Relaxed structures: Ia-3 Gd2O3(110) on F-43m GaP(110)

1 cell of Gd2O3(110) on 4 of GaP(110), with [1-11] along [1-1-1]; the film is strained by +1.4% and +1.4% in the plane and −0.9% along its normal. The learned potential PET-MAD placed the film on the substrate, for up to three pairs of terminations. DFT then relaxed up to 6 Å on each side of the interface, with the rest of the substrate held and the rest of the film rigid, and the same atoms of each slab alone.

The interface (40 Ga, 40 Gd, 60 O and 40 P atoms), relaxed in r2SCAN+rVV10:
180
Lattice="7.6854 5.4344 0 -7.6854 5.4344 0 0 0 50.4" pbc="T T F"
P -0.006 1.202 7.079
P -3.849 6.637 7.079
P -0.006 6.637 7.079
P 3.837 6.637 7.079
Ga -1.927 2.338 7.679
Ga 1.916 2.338 7.679
Ga -1.927 7.773 7.679
Ga 1.915 7.773 7.679
Ga -0.001 0.001 9.128
Ga -3.843 5.435 9.128
Ga -0.001 5.435 9.128
Ga 3.842 5.435 9.128
P -5.766 4.078 9.214
P -1.923 4.078 9.214
P 1.919 4.078 9.214
P 5.762 4.078 9.214
P -0.001 1.336 11.105
Ga -1.92 2.704 11.143
Ga 1.922 2.704 11.143
P -3.843 6.77 11.105
P -0.001 6.77 11.105
P 3.842 6.77 11.105
Ga -1.92 8.138 11.143
Ga 1.922 8.138 11.143
Ga 0 0 13.041
P -5.764 4.076 13.041
P -1.921 4.076 13.041
P 1.921 4.076 13.041
P 5.764 4.076 13.041
Ga -3.843 5.434 13.041
Ga 0 5.434 13.041
Ga 3.843 5.434 13.041
P 0 1.359 14.963
Ga -1.921 2.717 14.963
Ga 1.921 2.717 14.963
P -3.843 6.793 14.963
P 0 6.793 14.963
P 3.843 6.793 14.963
Ga -1.921 8.152 14.963
Ga 1.921 8.152 14.963
Ga 0 0 16.884
P -5.764 4.076 16.884
P -1.921 4.076 16.884
P 1.921 4.076 16.884
P 5.764 4.076 16.884
Ga -3.843 5.434 16.884
Ga 0 5.434 16.884
Ga 3.843 5.434 16.884
P 0 1.359 18.806
Ga -1.921 2.717 18.806
Ga 1.921 2.717 18.806
P -3.843 6.793 18.806
P 0 6.793 18.806
P 3.843 6.793 18.806
Ga -1.921 8.152 18.806
Ga 1.921 8.152 18.806
Ga -0.001 0.006 20.742
P -5.763 4.096 20.701
P -1.918 4.082 20.704
P 1.922 4.081 20.709
P 5.763 4.079 20.71
Ga -0.008 5.447 20.747
Ga 3.843 5.434 20.726
Ga -3.83 5.451 20.766
Ga -1.909 2.708 22.594
Ga 1.952 2.688 22.59
P 3.827 6.822 22.624
Ga 1.895 8.155 22.589
P 0.02 1.354 22.684
P -0.029 6.802 22.691
Ga -1.932 8.228 22.668
P -3.81 6.77 22.758
P 1.949 4.011 24.503
Ga 0.011 5.251 24.495
Ga 3.789 5.42 24.505
P -1.891 3.921 24.573
P 5.739 4.129 24.6
Ga -3.839 5.166 24.585
P 1.906 9.384 24.552
Ga 0.049 10.766 24.575
O 0.043 6.007 26.234
O 3.67 6.404 26.191
O 0.134 0.873 26.319
O -3.881 5.896 26.371
Gd -1.943 1.798 26.521
Gd 2.201 2.075 26.463
Gd -1.93 7.32 26.497
Gd 1.604 7.611 26.769
O 4.051 3.066 27.143
O -0.324 8.572 27.144
O -1.882 3.419 27.998
O 1.549 3.288 28.144
Gd 3.58 4.886 28.142
Gd -0.058 4.884 28.314
O 2.08 9.3 28.276
Gd -0.009 10.3 28.336
O 5.593 5.992 28.413
Gd -3.606 4.866 28.542
O -1.803 6.313 28.59
O 1.781 6.293 28.64
Gd -1.705 2.198 30.012
O 3.835 3.845 30.099
O -0.277 8.83 30.101
O 0.262 0.896 30.179
O -4.223 6.315 30.239
Gd 1.861 8.002 30.236
Gd 1.859 2.52 30.261
O -3.646 3.392 30.371
O -0.159 3.833 30.374
Gd -2.236 7.643 30.406
O 1.957 6.338 31.781
O 5.537 6.437 31.87
Gd -0.328 10.355 31.867
O -1.828 6.009 32.002
Gd -3.906 4.93 32.097
Gd 3.778 4.932 32.097
O 1.697 9.288 32.194
O 2.018 3.426 32.323
Gd 0.199 4.943 32.327
O -2.09 8.959 32.413
Gd 2.12 7.643 33.744
O 0.002 0.6 33.817
O -4.15 6.475 33.805
O -3.584 3.53 33.912
Gd -1.981 1.879 33.975
O -0.377 3.527 34.037
Gd -1.98 7.293 33.972
O 3.717 6.019 34.134
O 0.191 6.464 34.141
Gd 1.597 2.218 34.205
O -1.876 8.952 35.535
Gd -4.17 4.949 35.618
O 1.688 8.857 35.62
O 2.012 3.858 35.761
Gd -0.065 4.934 35.851
O -2.144 6.007 35.942
Gd -0.062 10.366 35.85
Gd 4.044 4.913 36.083
O 5.87 6.44 36.082
O -5.938 6.346 36.165
Gd -1.725 7.647 37.497
O -0.321 3.402 37.56
O -3.846 3.841 37.568
Gd 1.851 2.572 37.728
O 0.247 6.337 37.665
Gd 1.852 7.983 37.727
O 3.458 6.329 37.79
O 4.022 3.388 37.896
O -0.131 9.263 37.885
Gd -2.251 2.219 37.957
O -5.756 6.348 39.231
Gd -0.343 4.912 39.323
O -2.167 6.419 39.308
Gd -3.909 4.933 39.529
Gd 3.781 4.935 39.542
O 5.865 6.001 39.482
O 1.69 3.879 39.622
Gd 0.218 10.402 39.747
O 2.026 8.891 39.803
O -2.108 3.5 39.876
Gd 2.112 2.276 41.192
O 0.007 6.107 41.198
O 4.075 3.518 41.288
O 3.521 6.482 41.26
Gd -2.002 7.35 41.41
Gd -2.002 1.828 41.508
O -3.972 6.058 41.505
O -0.359 8.984 41.502
O 0.183 1.031 41.588
Gd 1.643 7.728 41.781
O -1.935 3.574 42.859
O 1.645 3.557 42.879
Gd 3.419 5.014 42.927
Gd -0.035 5.022 43.08
Gd -0.065 10.397 43.07
O -5.658 4.101 43.159
Gd -3.526 4.912 43.246
O 5.557 5.636 43.213
O -1.894 6.366 43.386
O 1.717 6.291 43.456

The strained slab of Ia-3 Gd2O3(110) alone (40 Gd and 60 O atoms), relaxed in r2SCAN+rVV10:
100
Lattice="7.6854 5.4344 0 -7.6854 5.4344 0 0 0 30.24" pbc="T T F"
O -0.078 5.979 6.511
Gd 2.205 2.117 6.578
O 4.037 3.399 6.649
O 3.584 6.693 6.585
O 0.161 1.156 6.785
Gd -1.988 1.797 6.794
Gd -1.961 7.26 6.784
O -4.028 6.047 6.88
Gd 1.516 7.515 6.955
O -0.407 8.768 6.953
O -1.915 3.475 8.136
Gd 3.549 4.923 8.162
O 1.709 3.381 8.28
O 2.026 9.241 8.427
Gd 0.011 10.342 8.401
Gd -0.075 4.878 8.458
O 5.581 5.995 8.565
Gd -3.677 4.865 8.742
O 1.704 6.303 8.8
O -1.817 6.365 8.791
Gd -1.704 2.185 10.184
O 3.87 3.849 10.19
O -0.294 8.823 10.22
O 0.265 0.895 10.328
Gd 1.871 2.53 10.394
O -4.234 6.316 10.44
Gd 1.841 7.994 10.391
O -0.155 3.799 10.535
O -3.658 3.354 10.559
Gd -2.232 7.657 10.609
O 1.966 6.324 11.931
O 5.546 6.423 12.02
Gd -0.32 10.341 12.017
Gd -3.897 4.916 12.247
Gd 3.787 4.918 12.247
O -1.819 5.995 12.153
O 1.705 9.274 12.344
O 2.027 3.412 12.474
Gd 0.208 4.929 12.477
O -2.081 8.945 12.564
Gd 2.129 7.629 13.894
O 0.01 0.586 13.967
O -4.141 6.461 13.955
Gd -1.972 1.865 14.125
O -3.576 3.517 14.063
Gd -1.971 7.279 14.123
O -0.368 3.513 14.188
O 3.726 6.005 14.284
O 0.199 6.45 14.291
Gd 1.606 2.204 14.355
O -1.867 8.938 15.685
Gd -4.161 4.935 15.768
O 1.697 8.843 15.77
O 2.021 3.844 15.911
Gd -0.056 4.92 16.002
Gd -0.054 10.352 16.001
O -2.135 5.993 16.093
Gd 4.053 4.899 16.233
O 5.879 6.426 16.232
O -5.929 6.332 16.316
Gd -1.716 7.633 17.647
O -0.313 3.388 17.71
O -3.838 3.828 17.718
O 0.256 6.323 17.816
Gd 1.86 2.558 17.879
O 3.466 6.315 17.94
Gd 1.86 7.969 17.877
O 4.03 3.374 18.047
O -0.122 9.249 18.036
Gd -2.242 2.205 18.107
O -5.747 6.334 19.381
Gd -0.334 4.898 19.474
O -2.158 6.405 19.458
O 5.874 5.987 19.632
Gd -3.9 4.92 19.679
Gd 3.79 4.921 19.693
O 1.699 3.865 19.772
Gd 0.227 10.388 19.897
O -2.099 3.486 20.027
O 2.035 8.877 19.953
Gd 2.12 2.262 21.343
O 0.016 6.093 21.349
O 4.084 3.504 21.439
O 3.53 6.468 21.41
Gd -1.993 7.336 21.56
O 0.192 1.017 21.739
Gd -1.994 1.814 21.658
O -3.963 6.044 21.655
O -0.351 8.97 21.652
Gd 1.652 7.714 21.932
O 1.654 3.543 23.029
O -1.927 3.56 23.009
Gd 3.428 5.001 23.078
Gd -0.026 5.008 23.23
Gd -0.056 10.383 23.22
O -5.649 4.087 23.309
Gd -3.518 4.898 23.397
O 5.566 5.622 23.363
O -1.886 6.353 23.537
O 1.726 6.277 23.606

The interface (40 Ga, 40 Gd, 60 O and 40 P atoms), relaxed in r2SCAN+rVV10:
180
Lattice="7.6854 5.4344 0 -7.6854 5.4344 0 0 0 50.4" pbc="T T F"
P -0.006 1.202 7.056
P -3.849 6.637 7.056
P -0.006 6.637 7.056
P 3.837 6.637 7.056
Ga -1.927 2.338 7.655
Ga 1.916 2.338 7.655
Ga -1.927 7.773 7.655
Ga 1.915 7.773 7.655
Ga -0.001 0.001 9.105
Ga -3.843 5.435 9.105
Ga -0.001 5.435 9.105
Ga 3.842 5.435 9.105
P -5.766 4.078 9.191
P -1.923 4.078 9.191
P 1.919 4.078 9.191
P 5.762 4.078 9.191
P -0.001 1.336 11.082
Ga -1.92 2.704 11.119
Ga 1.922 2.704 11.119
P -3.843 6.77 11.082
P -0.001 6.77 11.082
P 3.842 6.77 11.082
Ga -1.92 8.138 11.119
Ga 1.922 8.138 11.119
Ga 0 0 13.018
P -5.764 4.076 13.018
P -1.921 4.076 13.018
P 1.921 4.076 13.018
P 5.764 4.076 13.018
Ga -3.843 5.434 13.018
Ga 0 5.434 13.018
Ga 3.843 5.434 13.018
P 0 1.359 14.94
Ga -1.921 2.717 14.94
Ga 1.921 2.717 14.94
P -3.843 6.793 14.94
P 0 6.793 14.94
P 3.843 6.793 14.94
Ga -1.921 8.152 14.94
Ga 1.921 8.152 14.94
Ga 0 0 16.861
P -5.764 4.076 16.861
P -1.921 4.076 16.861
P 1.921 4.076 16.861
P 5.764 4.076 16.861
Ga -3.843 5.434 16.861
Ga 0 5.434 16.861
Ga 3.843 5.434 16.861
P 0 1.359 18.782
Ga -1.921 2.717 18.782
Ga 1.921 2.717 18.782
P -3.843 6.793 18.782
P 0 6.793 18.782
P 3.843 6.793 18.782
Ga -1.921 8.152 18.782
Ga 1.921 8.152 18.782
P -5.76 4.084 20.677
P -1.927 4.084 20.68
P 1.913 4.068 20.709
Ga -7.672 5.442 20.718
Ga -0.008 5.445 20.73
Ga 3.834 5.41 20.671
Ga -3.838 5.456 20.733
P -1.911 9.512 20.7
P 0.013 1.362 22.649
Ga -1.9 2.697 22.564
Ga 1.938 2.7 22.628
P 3.805 6.834 22.573
Ga -1.906 8.18 22.641
Ga 1.856 8.195 22.605
P -3.813 6.787 22.693
P -0.016 6.767 22.704
Ga 3.83 5.093 24.076
P -1.934 3.854 24.545
Ga -3.811 5.224 24.515
Ga -0.067 5.189 24.519
P 1.887 9.48 24.524
Ga -7.64 5.451 24.607
P -1.889 9.527 24.616
P 1.926 3.969 24.654
O -3.741 6.034 26.217
O 0.092 0.944 26.292
O -0.144 5.939 26.259
Gd 1.613 7.421 26.507
Gd -2.011 1.912 26.727
Gd -1.939 7.453 26.721
Gd 2.201 1.966 26.867
O 3.651 8.155 27.025
O 4.011 3.18 27.237
O -0.017 8.553 27.28
Gd -3.643 4.601 28.176
O 5.525 5.793 28.324
O -1.602 3.287 28.361
O 1.918 6.209 28.356
Gd -0.015 10.418 28.449
Gd -0.022 4.985 28.459
O 1.521 3.32 28.582
O -5.561 5.845 28.557
O -2.02 6.204 28.623
Gd 3.542 4.634 28.759
Gd -2.21 1.916 30.148
O -4.028 3.476 30.118
O 0.062 8.812 30.09
O 3.958 2.998 30.324
O -0.177 0.861 30.437
Gd 1.893 1.928 30.369
Gd 1.882 7.393 30.351
O 0.132 5.863 30.572
Gd -1.695 7.388 30.588
O 3.732 5.993 30.698
Gd 0.238 10.093 32.008
O -1.883 3.03 32.079
O 1.642 3.47 32.071
Gd -3.871 4.322 32.238
Gd 3.814 4.299 32.239
O -5.475 5.969 32.176
O -2.265 5.976 32.301
O 1.832 8.477 32.396
O -1.701 8.918 32.407
Gd -0.288 4.653 32.468
O 3.92 5.967 33.799
O -0.185 0.434 33.888
Gd 1.635 1.951 33.885
O 0.135 6.296 34.021
Gd -1.945 1.94 34.115
Gd -1.943 7.376 34.115
O 3.66 3.018 34.212
O -3.705 3.446 34.341
Gd 2.163 7.363 34.345
O -0.127 3.347 34.431
Gd 4.083 4.663 35.762
O -2.187 5.831 35.823
O -5.721 6.271 35.835
O -1.621 8.775 35.931
Gd -0.017 5.013 35.991
Gd -0.018 10.427 35.993
O 1.586 8.779 36.056
Gd -4.126 4.653 36.223
O 2.153 5.841 36.159
O 5.68 6.287 36.152
O 0.087 3.354 37.553
O 3.651 3.449 37.638
Gd -2.207 7.357 37.636
O -3.711 3.013 37.779
Gd 1.901 1.94 37.869
Gd 1.898 7.372 37.87
O -0.181 6.298 37.961
O 0.148 0.432 38.1
Gd -1.678 1.958 38.101
O -3.975 5.96 38.184
Gd 0.239 4.635 39.464
O -1.848 8.501 39.524
O 1.637 8.928 39.515
O 2.242 5.965 39.63
Gd -3.844 4.287 39.685
Gd 3.819 4.329 39.673
O 5.414 5.956 39.749
O -1.7 3.465 39.848
O 1.828 3.013 39.879
Gd -0.307 10.098 39.881
O -0.186 5.948 41.225
O -3.697 5.983 41.232
Gd 1.662 7.436 41.315
O 0.102 0.891 41.462
Gd -2.008 1.962 41.644
O -4.032 3.037 41.612
Gd -1.925 7.406 41.589
O 3.992 3.45 41.754
Gd 2.146 1.931 41.873
O -0.102 8.828 41.911
O -1.607 3.527 43.063
Gd -3.507 4.786 43.058
O 1.985 6.249 43.128
Gd -0.052 5.016 43.199
O 5.511 5.69 43.229
Gd -0.015 10.523 43.202
O 1.655 3.479 43.331
Gd 3.455 4.769 43.378
O -5.588 5.572 43.413
O -1.912 6.287 43.484

The strained slab of Ia-3 Gd2O3(110) alone (40 Gd and 60 O atoms), relaxed in r2SCAN+rVV10:
100
Lattice="7.6854 5.4344 0 -7.6854 5.4344 0 0 0 30.24" pbc="T T F"
O -3.742 6.006 6.502
O -0.13 5.885 6.572
Gd 1.532 7.355 6.698
O 0.119 1.193 6.761
O 3.64 8.216 6.836
Gd -1.95 1.896 6.904
Gd -1.978 7.284 6.883
Gd 2.238 1.869 7.049
O 4.034 3.348 7.093
O -0.049 8.695 7.158
Gd -3.666 4.577 8.227
O 5.498 5.845 8.427
O -1.661 3.303 8.504
O 1.946 6.258 8.5
Gd -0.01 10.467 8.519
Gd -0.02 4.949 8.604
O 1.598 3.342 8.726
O -5.537 5.836 8.744
Gd 3.559 4.601 8.838
O -2.034 6.211 8.792
O -4.042 3.439 10.247
O 0.074 8.796 10.176
Gd -2.227 1.915 10.294
O 3.978 2.998 10.417
Gd 1.893 1.928 10.503
Gd 1.888 7.38 10.515
O -0.183 0.865 10.564
O 0.139 5.864 10.722
Gd -1.679 7.387 10.723
O 3.74 5.966 10.814
Gd 0.238 10.093 12.133
O -1.883 3.03 12.204
O 1.642 3.47 12.196
O -5.474 5.97 12.301
Gd -3.87 4.323 12.363
Gd 3.815 4.3 12.365
O -2.264 5.977 12.426
O 1.832 8.478 12.521
O -1.7 8.918 12.532
Gd -0.287 4.653 12.593
O 3.921 5.968 13.924
O -0.185 0.435 14.013
Gd 1.635 1.951 14.011
O 0.136 6.297 14.146
Gd -1.944 1.94 14.24
Gd -1.942 7.376 14.241
O 3.66 3.018 14.337
O -3.704 3.446 14.467
Gd 2.163 7.363 14.47
O -0.127 3.347 14.557
Gd 4.084 4.663 15.888
O -2.187 5.831 15.949
O -5.72 6.272 15.96
Gd -0.016 5.014 16.116
O -1.621 8.776 16.056
Gd -0.017 10.427 16.118
O 1.587 8.779 16.181
Gd -4.125 4.654 16.348
O 2.154 5.842 16.285
O 5.681 6.287 16.277
O 0.088 3.354 17.679
O 3.652 3.45 17.764
Gd -2.206 7.357 17.761
O -3.71 3.014 17.904
Gd 1.901 1.941 17.994
Gd 1.898 7.372 17.995
O -0.181 6.299 18.086
O 0.149 0.432 18.226
Gd -1.678 1.958 18.226
O -3.974 5.961 18.309
Gd 0.24 4.636 19.589
O -1.847 8.501 19.65
O 1.637 8.929 19.64
Gd -3.844 4.287 19.81
Gd 3.82 4.33 19.798
O 2.242 5.965 19.755
O 5.414 5.957 19.874
O 1.828 3.014 20.004
O -1.7 3.466 19.973
Gd -0.306 10.098 20.007
O -0.185 5.948 21.35
O -3.696 5.984 21.357
Gd 1.663 7.436 21.44
O 0.102 0.891 21.587
O -4.032 3.038 21.737
Gd -1.924 7.407 21.714
Gd -2.007 1.963 21.769
O 3.993 3.45 21.879
Gd 2.146 1.931 21.998
O -0.102 8.828 22.036
O -1.606 3.528 23.188
Gd -3.506 4.787 23.183
Gd -0.051 5.017 23.324
O 1.986 6.249 23.253
Gd -0.014 10.523 23.327
O 5.512 5.69 23.355
O 1.655 3.479 23.456
Gd 3.455 4.77 23.503
O -5.587 5.572 23.538
O -1.911 6.287 23.609
